Relaxed surfaces of N9Hf8Sc2Sn2 (R-3m)

Miller indices refer to the conventional cell with roughly a = 3.2 Å, c = 93.8 Å. A slab's termination, or an adsorbate's site, needn't be the most stable one. Unless it was free, the lattice is the bulk crystal's, which may come from another functional.

A (0001) slab (8 Hf, 9 N, 2 Sc and 2 Sn atoms), relaxed in r2SCAN:
21
Lattice="3.2055 0 0 -1.6027 2.776 0 0 0 43.1818" pbc="T T F"
Sn 0 0 7.344
Hf 1.603 0.925 9.907
N 0 1.851 11.193
Hf 0 0 12.451
N 1.603 0.925 13.783
Hf 0 1.851 15.118
N 0 0 16.368
Sc 1.603 0.925 17.678
N 0 1.851 19.019
Hf 0 0 20.285
N 1.603 0.925 21.591
Hf 0 1.851 22.897
N 0 0 24.163
Sc 1.603 0.925 25.504
N 0 1.851 26.814
Hf 0 0 28.064
N 1.603 0.925 29.399
Hf 0 1.851 30.731
N 0 0 31.988
Hf 1.603 0.925 33.275
Sn 0 1.851 35.838
